Relaxed structures: GaAs0.5625Sb0.4375/AlAs0.125P0.4375Sb0.4375 on GaAs(001)

Each layer is strained to the substrate's lattice, and an alloy is one quasirandom cell.

A superlattice of the two layers (Al24As18Ga24P12Sb18), relaxed in r2SCAN:
96
Lattice="7.9917 0 0 0 7.9917 0 0 0 35.8074" pbc="T T T"
Ga 3.997 3.993 0.707
Ga 3.902 7.987 0.669
Ga 0.099 0.143 0.751
Ga 7.98 3.855 0.778
As 2.015 0.038 2.219
Sb 5.984 0.017 2.237
As 5.982 3.941 2.223
As 2.003 3.962 2.173
Ga 1.943 5.984 3.572
Ga 2.026 2.012 3.682
Ga 6.09 5.885 3.71
Ga 5.955 2.067 3.821
As 0.069 5.97 5.147
As 0.044 2.014 5.151
As 3.938 2.021 5.221
Sb 3.965 5.975 5.208
Ga 0.075 0 6.587
Ga 0.093 3.991 6.61
Ga 3.902 0.105 6.726
Ga 3.888 3.895 6.756
As 1.949 0.032 8.192
Sb 6.027 0.041 8.221
As 1.947 3.959 8.196
Sb 6.028 3.959 8.22
Ga 1.986 5.977 9.582
Ga 1.914 2.012 9.697
Ga 5.982 5.994 9.795
Ga 6.118 2.002 9.914
As 0.082 2.033 11.336
Sb 3.955 2.019 11.346
Sb 0.054 5.973 11.32
Sb 3.923 5.961 11.338
Ga 0.103 0.105 12.802
Ga 0.035 3.906 12.927
Ga 3.879 7.986 12.938
Ga 3.98 3.989 13.05
As 1.941 0.031 14.391
Sb 6.035 0.015 14.375
As 6.044 3.951 14.422
As 1.961 3.966 14.456
Ga 1.896 6.025 15.809
Ga 1.97 1.966 15.904
Ga 6.125 5.905 15.893
Ga 6.01 2.053 15.986
As 3.964 1.965 17.348
As 0.023 1.981 17.421
As 0.043 6.016 17.413
Sb 3.983 6.011 17.357
Al 3.886 3.87 18.828
Al 0.111 4 18.802
Al 0 0.007 18.922
Al 3.998 0.113 18.948
P 2.006 0.035 20.286
P 5.984 0.053 20.301
As 2.001 3.96 20.346
Sb 5.991 3.979 20.355
Al 2.113 6.056 21.648
Al 1.991 1.932 21.758
Al 5.843 6.183 21.767
Al 6.005 1.842 21.875
P 3.956 1.943 23.145
P 0.044 1.907 23.167
Sb 0.023 6.042 23.227
P 3.936 6.069 23.185
Al 3.976 3.982 24.433
Al 3.86 0.041 24.609
Al 0 3.795 24.58
Al 0.159 0.166 24.768
P 2.053 0.116 26.173
Sb 5.964 0.072 26.191
Sb 2.031 3.945 26.192
Sb 5.943 3.893 26.18
Al 2.004 6.193 27.542
Al 6.003 5.982 27.714
Al 2.062 1.856 27.818
Al 5.923 1.97 27.986
As 0.045 1.922 29.299
P 3.94 1.911 29.301
Sb 0.065 6.06 29.293
Sb 3.945 6.05 29.286
Al 3.868 3.825 30.664
Al 0.143 3.891 30.74
Al 3.985 0.149 30.901
Al 0.004 0.097 30.969
Sb 5.967 3.957 32.211
P 2.028 0.069 32.299
P 5.957 0.095 32.287
As 2.041 3.928 32.263
Al 2.137 6.025 33.572
Al 5.823 6.147 33.653
Al 5.981 1.901 33.841
Al 2.018 1.971 33.762
P 0.027 1.99 35.117
Sb 0.008 6 35.094
P 3.955 6.01 35.107
P 3.974 1.986 35.152
